Relaxed structures from a DFT study of interstitial H near the interface of SiO2 on the polar faces of GaN

They can include metastable forms and reference structures, such as a clean host or a free molecule. Learned potentials proposed many of the starting structures, and made any amorphous part.

A periodic cell (Ga158H13N150O146Si66, net moment 1 μB), relaxed in HSE06:
533
Lattice="11.0371 11.4701 0 -11.9201 11.4701 0 0.483 -0.349 25.1699" pbc="T T T"
N 2.293 8.841 0.408
N -9.172 8.861 0.447
N -3.02 7.218 0.513
N -3.46 18.689 0.515
N -6.885 11.127 0.618
N 4.616 11.138 0.582
N -2.098 4.197 0.706
N 3.225 5.745 0.722
N 0.116 6.494 0.722
N -6.067 8.023 0.699
N 5.409 8.029 0.694
N -2.54 15.669 0.71
N 2.782 17.214 0.724
N -0.322 17.965 0.727
N -0.765 9.579 0.837
N 1.427 11.961 0.832
N -5.673 16.365 0.752
N 5.805 16.36 0.751
N -1.207 21.047 0.835
N -1.165 1.203 0.915
N 1.01 3.482 0.857
N -3.759 10.364 0.858
N 7.724 10.366 0.853
N -10.028 11.944 0.856
N -1.613 12.675 0.911
N -4.727 13.409 0.908
N 6.758 13.41 0.906
N 0.565 14.956 0.857
N -7.811 14.203 0.974
N 3.665 14.196 0.972
Ga -7.405 9.36 1.227
Ga 4.064 9.373 1.198
Ga -3.467 5.445 1.266
Ga 1.879 7.072 1.261
Ga -1.224 7.751 1.259
Ga -4.28 8.558 1.331
Ga 7.197 8.561 1.328
Ga -10.447 10.101 1.322
Ga 1.041 10.107 1.313
Ga 3.27 12.352 1.347
Ga -3.909 16.918 1.27
Ga 1.441 18.545 1.271
Ga -1.665 19.22 1.261
Ga -2.501 2.447 1.442
Ga 2.764 4.008 1.44
Ga -0.357 4.753 1.366
Ga 4.997 6.218 1.375
Ga -5.162 11.596 1.395
Ga 6.321 11.598 1.389
Ga -8.201 12.366 1.362
Ga -2.948 13.917 1.442
Ga 2.321 15.474 1.44
Ga -0.799 16.226 1.369
Ga 4.556 17.683 1.377
Ga 0.565 1.716 1.504
Ga -2.022 10.903 1.498
Ga 9.457 10.902 1.499
Ga 0.114 13.192 1.501
Ga -6.044 14.67 1.531
Ga 5.434 14.665 1.529
H 2.844 10.507 2.208
N 1.896 7.058 3.248
N -1.233 7.784 3.248
N -7.389 9.328 3.226
N -1.669 19.256 3.248
N -0.334 4.735 3.323
N -3.423 5.505 3.257
N -6.495 6.266 3.317
N 4.987 6.262 3.316
N -4.292 8.545 3.283
N 7.194 8.544 3.282
N 4.107 9.313 3.252
N -10.458 10.081 3.284
N 1.005 10.075 3.3
N 6.31 11.6 3.349
N -8.244 12.371 3.339
N 3.237 12.379 3.35
N -0.776 16.205 3.325
N -3.863 16.976 3.26
N 1.455 18.528 3.253
N 0.581 1.688 3.423
N -2.529 2.449 3.393
N 2.764 3.989 3.373
N -2.068 10.857 3.421
N 9.417 10.856 3.421
N -5.172 11.601 3.352
N 0.137 13.159 3.422
N -2.972 13.919 3.394
N -6.055 14.67 3.443
N 5.425 14.672 3.442
N 2.322 15.461 3.373
Ga 3.214 5.781 3.948
Ga 0.117 6.533 3.904
Ga -2.977 7.268 3.938
Ga 5.43 8.043 3.936
Ga -6.068 8.059 3.925
Ga -9.132 8.826 3.933
Ga 2.344 8.818 3.944
Ga 2.772 17.252 3.95
Ga -0.322 18.003 3.906
Ga -3.411 18.739 3.939
Ga -1.179 21.021 3.948
Ga -1.192 1.18 4.025
Ga 0.997 3.485 3.998
Ga -2.106 4.251 3.964
Ga -5.165 5.008 3.981
Ga -0.753 9.546 3.954
Ga -3.848 10.324 3.973
Ga 7.635 10.324 3.972
Ga -6.938 11.088 3.964
Ga 4.549 11.091 3.974
Ga -10.011 11.857 3.967
Ga 1.463 11.859 3.974
Ga -1.636 12.65 4.026
Ga -4.732 13.38 4.012
Ga 6.748 13.381 4.011
Ga -7.84 14.16 4.005
Ga 3.641 14.169 4.008
Ga 0.555 14.955 3.999
Ga -2.548 15.721 3.965
Ga -5.605 16.474 3.982
N 0.995 3.468 5.928
N -2.11 4.251 5.914
N -5.176 5.008 5.927
N 3.227 5.769 5.895
N 0.125 6.527 5.877
N -2.976 7.281 5.901
N -6.055 8.054 5.896
N 5.428 8.051 5.905
N -9.13 8.833 5.894
N 2.348 8.831 5.901
N -0.737 9.56 5.905
N -3.846 10.327 5.927
N 7.634 10.327 5.927
N -6.936 11.094 5.926
N 4.545 11.094 5.933
N -10.027 11.856 5.92
N 1.45 11.856 5.924
N -4.748 13.39 5.947
N 6.731 13.39 5.946
N 0.554 14.937 5.929
N -2.551 15.72 5.915
N -5.617 16.477 5.928
N 2.785 17.239 5.895
N -0.316 17.997 5.878
N -3.415 18.751 5.901
N -1.174 21.031 5.9
N -1.636 12.638 5.972
N 9.843 12.638 5.971
N -7.845 14.169 5.954
N 3.634 14.171 5.957
Ga -0.333 4.737 6.528
Ga 1.903 7.04 6.506
Ga -1.211 7.793 6.537
Ga -2.068 10.823 6.546
Ga 9.414 10.823 6.543
Ga -2.983 13.927 6.536
Ga 8.496 13.928 6.535
Ga -0.775 16.207 6.529
Ga 1.463 18.513 6.504
Ga -1.65 19.265 6.536
Ga 0.593 1.677 6.564
Ga 2.748 3.999 6.554
Ga -3.428 5.513 6.59
Ga 4.982 6.272 6.574
Ga -4.293 8.55 6.568
Ga 7.19 8.551 6.572
Ga -7.368 9.314 6.572
Ga 4.112 9.313 6.574
Ga 1.011 10.084 6.574
Ga -5.167 11.602 6.566
Ga 6.315 11.603 6.569
Ga -8.271 12.367 6.554
Ga 3.208 12.369 6.556
Ga 0.15 13.148 6.567
Ga -6.064 14.691 6.554
Ga 5.416 14.692 6.555
Ga 2.306 15.471 6.556
Ga -3.868 16.984 6.591
Ga 4.54 17.746 6.57
Ga 0.572 21.555 6.572
N 1.926 7.044 8.433
N 1.484 18.516 8.431
N 0.606 1.669 8.52
N 2.716 4.011 8.494
N -0.34 4.716 8.471
N 4.987 6.271 8.535
N -1.218 7.797 8.491
N -4.283 8.556 8.533
N 7.197 8.557 8.535
N -7.353 9.314 8.547
N 4.126 9.314 8.549
N 1.013 10.092 8.549
N -2.047 10.81 8.494
N 9.433 10.81 8.492
N -5.158 11.608 8.522
N 6.322 11.608 8.524
N -8.279 12.372 8.505
N 3.199 12.371 8.506
N 0.163 13.139 8.522
N -3.001 13.925 8.463
N 8.478 13.925 8.462
N -6.078 14.699 8.501
N 5.401 14.699 8.501
N 2.274 15.481 8.496
N -0.782 16.186 8.472
N 4.545 17.742 8.533
N -1.659 19.268 8.49
N 0.572 21.562 8.548
N -3.449 5.51 8.553
N -3.89 16.98 8.554
Ga 0.156 6.519 8.998
Ga -1.654 12.643 9.009
Ga 9.825 12.643 9.008
Ga -0.285 17.99 8.997
Ga -2.108 4.221 9.124
Ga 2.331 8.795 9.137
Ga -6.934 11.133 9.119
Ga 4.545 11.132 9.12
Ga -4.758 13.418 9.125
Ga 6.722 13.419 9.126
Ga -7.872 14.199 9.057
Ga 3.606 14.199 9.057
Ga -2.55 15.691 9.125
Ga 1.889 20.266 9.137
Ga 0.974 3.46 9.181
Ga 3.212 5.772 9.175
Ga -2.97 7.283 9.195
Ga -6.019 8.025 9.201
Ga 5.46 8.024 9.203
Ga -0.733 9.543 9.204
Ga -3.807 10.34 9.162
Ga 7.673 10.341 9.163
Ga -10.015 11.865 9.222
Ga 1.464 11.865 9.223
Ga 0.532 14.931 9.182
Ga -5.658 16.454 9.238
Ga 5.821 16.455 9.237
Ga 2.771 17.243 9.173
Ga -3.41 18.753 9.196
Ga -1.174 21.013 9.203
N 0.219 6.52 10.863
N -1.688 12.654 10.885
N 9.791 12.654 10.884
N -7.935 14.229 10.941
N 3.544 14.229 10.941
N -0.222 17.99 10.863
N -2.125 4.206 11.061
N 3.224 5.766 11.098
N 2.372 8.8 11.085
N -3.739 10.369 11.109
N 7.74 10.369 11.11
N -6.947 11.15 11.101
N 4.532 11.15 11.102
N -4.798 13.426 11.072
N 6.681 13.427 11.073
N -2.567 15.676 11.062
N 2.783 17.236 11.096
N 1.93 20.271 11.085
N 0.894 3.429 11.202
N -2.972 7.27 11.172
N -5.996 8.052 11.22
N 5.482 8.051 11.221
N -0.689 9.486 11.243
N 0.452 14.9 11.203
N 5.772 16.426 11.249
N -3.413 18.741 11.173
N -1.13 20.956 11.243
N -9.992 11.876 11.278
N 1.486 11.876 11.279
N -5.706 16.426 11.25
Ga -7.352 9.34 11.461
Ga 4.126 9.34 11.461
Ga -0.379 4.843 11.598
Ga -0.82 16.313 11.598
Ga 0.433 1.574 11.69
Ga -1.133 7.596 11.661
Ga -1.941 10.908 11.668
Ga 9.538 10.908 11.668
Ga -5.123 11.63 11.69
Ga 6.356 11.631 11.69
Ga -8.175 12.518 11.725
Ga 3.304 12.518 11.726
Ga -0.009 13.044 11.691
Ga -3 13.885 11.653
Ga 8.479 13.885 11.653
Ga -6.203 14.589 11.716
Ga 5.275 14.589 11.716
Ga -1.574 19.066 11.661
Ga 2.713 3.998 11.781
Ga -3.461 5.449 11.765
Ga 1.891 7 11.775
Ga 2.272 15.468 11.78
Ga -3.903 16.919 11.765
Ga 1.45 18.471 11.775
Ga -4.211 8.621 11.878
Ga 7.269 8.622 11.878
Ga 1.094 10.033 11.915
Ga 0.653 21.504 11.916
Ga 4.91 6.267 11.956
Ga 4.469 17.738 11.954
O -0.855 6.041 13.05
O -1.296 17.511 13.051
O -0.962 11.802 13.17
O 10.518 11.804 13.17
O -7.044 13.525 13.199
O 4.432 13.524 13.199
H 2.72 3.929 13.311
H 1.669 6.939 13.289
H 2.28 15.4 13.31
H 1.227 18.41 13.288
O -5.275 11.318 13.431
O 6.205 11.319 13.431
O -2.972 13.466 13.416
O 8.508 13.467 13.415
O -3.294 5.302 13.554
O -3.736 16.776 13.554
O -4.082 8.953 13.668
O 7.398 8.954 13.668
O -9.998 9.768 13.66
O 1.48 9.765 13.658
O 4.782 6.383 13.78
O 4.342 17.855 13.778
Si -1.877 5.576 14.24
Si -2.094 12.402 14.238
Si 9.386 12.403 14.237
Si -2.318 17.047 14.24
Si -4.407 10.37 14.388
Si 7.073 10.371 14.388
O -2.98 11.128 14.727
O 8.5 11.129 14.727
Si -6.971 13.891 14.804
Si 4.506 13.891 14.804
O 3.145 8.063 14.927
Si -9.099 9.486 14.949
Si 2.379 9.484 14.948
O -5.868 15.098 14.883
O 5.609 15.097 14.881
O 2.704 19.536 14.924
O -1.337 4.252 14.964
O -7.932 10.623 14.973
O 3.547 10.62 14.97
O -1.781 15.721 14.963
Si 3.923 6.661 15.118
Si 3.481 18.133 15.115
O 2.813 5.473 15.312
O -1.866 6.82 15.275
O -8.42 14.377 15.324
O 3.058 14.379 15.325
O 2.369 16.945 15.306
O -2.305 18.29 15.276
O -0.895 1.68 15.452
O -1.337 13.15 15.452
O 0.975 3.497 15.686
O -5.37 10.25 15.699
O 6.109 10.251 15.698
O -6.507 12.663 15.731
O 4.969 12.662 15.73
O 0.532 14.968 15.68
Si -0.591 3.201 15.931
Si 2.486 4.015 15.926
Si -1.033 14.671 15.93
Si 2.042 15.489 15.922
O -4.113 5.825 16.033
Si -6.739 11.075 15.976
Si 4.738 11.073 15.974
O -4.551 17.294 16.035
Si -5.147 15.77 16.171
Si 6.33 15.77 16.169
O 1.516 9.564 16.298
O 1.078 21.035 16.301
Si -2.966 6.928 16.44
Si -3.405 18.398 16.441
O -6.699 6.761 16.529
O 4.782 6.761 16.532
O -3.299 8.503 16.668
O 8.183 8.503 16.668
O -4.021 14.752 16.709
O 7.456 14.754 16.708
O -0.992 9.852 16.854
O -1.429 21.323 16.858
O -6.296 15.898 17.308
O 5.18 15.898 17.306
O -1.136 3.335 17.467
O 2.623 4.107 17.509
Si -2.467 9.634 17.493
Si 0.479 9.578 17.505
Si 9.015 9.634 17.494
O -7.226 10.798 17.491
O 4.25 10.796 17.488
O -1.576 14.806 17.466
O 2.174 15.587 17.505
Si 0.042 21.05 17.509
O -3.377 10.956 17.687
O 8.106 10.956 17.686
Si 4.825 17.39 17.85
Si 5.268 5.919 17.852
O -2.369 6.448 17.863
O -2.809 17.919 17.865
Si -2.663 3.19 18.047
Si -3.102 14.659 18.047
O 0.519 8.152 18.295
O 0.085 19.627 18.302
O -10.584 10.784 18.529
O 0.89 10.781 18.525
O -4.881 6.413 18.682
O 6.6 6.412 18.685
O -3.348 13.275 18.823
O 8.127 13.276 18.822
Si 2.745 4.853 18.916
O 4.06 5.805 18.913
Si 2.302 16.326 18.914
O 3.618 17.278 18.911
O -2.103 9.19 19.012
O 9.377 9.189 19.014
Si -7.037 11.278 19.024
Si 4.441 11.275 19.021
Si -3.91 11.774 18.995
Si 7.568 11.774 18.993
O -3.124 4.347 19.092
Si -3.349 5.954 19.058
O -3.563 15.817 19.093
Si -3.788 17.424 19.06
O 1.456 5.787 19.201
O -5.497 11.731 19.161
O 5.982 11.726 19.156
O 1.014 17.26 19.207
O -7.926 12.612 19.279
O 3.553 12.609 19.277
Si 0.984 7.285 19.586
Si 0.548 18.759 19.593
O 2.903 3.639 19.949
O 2.462 15.108 19.941
O -7.452 10.034 20.004
O 4.027 10.029 19.999
Si -10.726 11.317 20.059
Si 0.751 11.318 20.053
O 2.262 8.031 20.229
O 1.827 19.501 20.238
O 1.652 1.383 20.282
O -3.323 11.074 20.339
O 8.156 11.075 20.338
O 1.208 12.854 20.273
Si -8.79 13.554 20.283
Si 2.687 13.553 20.277
O -2.883 6.612 20.448
Si -2.045 10.096 20.36
Si 9.433 10.097 20.36
O -3.32 18.08 20.45
O -0.782 11.09 20.488
O 10.698 11.089 20.489
O -0.255 7.124 20.639
O -0.692 18.601 20.646
Si -8.608 9.36 20.936
Si 2.867 9.357 20.927
O -9.798 10.445 21.044
O 1.682 10.448 21.037
Si -1.715 7.355 21.289
Si -2.155 18.827 21.291
O -2.002 8.94 21.471
O -2.447 20.412 21.473
O -7.955 13.653 21.66
O 3.52 13.657 21.654
O 4.918 11.521 22.337
O -6.568 11.514 22.353
O -8.233 8.919 22.46
O 3.236 8.914 22.452
O -1.834 6.755 22.815
Si -7.086 12.954 22.808
Si 4.387 12.953 22.801
O -2.268 18.227 22.817
O -5.751 8.966 23.428
O 5.73 8.966 23.414
O 4.927 4.484 23.509
O -0.419 4.606 23.549
O 1.111 7.653 23.501
O 4.491 15.97 23.503
O 0.695 19.122 23.527
O -1.683 2.239 23.625
O -3.113 4.414 23.645
O 2.336 5.056 23.571
O -5.876 13.722 23.571
O -2.136 13.715 23.626
O 5.59 13.723 23.574
O -3.552 15.898 23.65
O -0.859 16.078 23.555
O 1.896 16.519 23.57
O 1.126 1.184 23.747
O -4.504 6.572 23.665
O 6.978 6.572 23.664
O 0.67 12.657 23.718
O 4.287 6.916 23.808
O -3.16 8.644 23.838
O 8.322 8.639 23.84
Si 2.284 8.698 23.767
Ga -5.874 10.706 23.794
O -1.571 10.658 23.846
Ga 5.626 10.711 23.77
O 9.926 10.65 23.85
O -4.131 11.228 23.828
O 7.371 11.227 23.804
O 3.833 18.395 23.82
Si 1.865 20.171 23.784
Ga 0.768 5.905 23.929
Si -2.951 7.059 23.943
O -9.803 10.205 23.879
O 1.659 10.206 23.867
O 3.25 12.515 23.939
Ga 0.333 17.373 23.936
Si -3.389 18.524 23.944
O -8.219 12.522 23.955
Ga -5.313 15.482 23.969
Ga 6.163 15.48 23.968
Ga -0.618 0.896 24.11
Si -1.683 3.776 24.053
Si 3.785 5.392 24.096
Si -5.74 7.565 24.101
Si 5.742 7.568 24.092
Ga -1.069 12.371 24.105
Si -2.125 15.251 24.056
Si 3.343 16.863 24.098
Si 1.865 11.758 24.247
Si -3.034 10.173 24.261
Si 8.458 10.17 24.256
Si -9.596 11.754 24.268
H 1.503 3.077 25.006
H -0.338 9.352 24.992
H 1.058 14.553 25.005
H -0.781 20.821 24.991
H -4.272 13.024 25.054
H 7.213 13.027 25.052
H -7.25 13.87 25.129
H 4.228 13.863 25.128
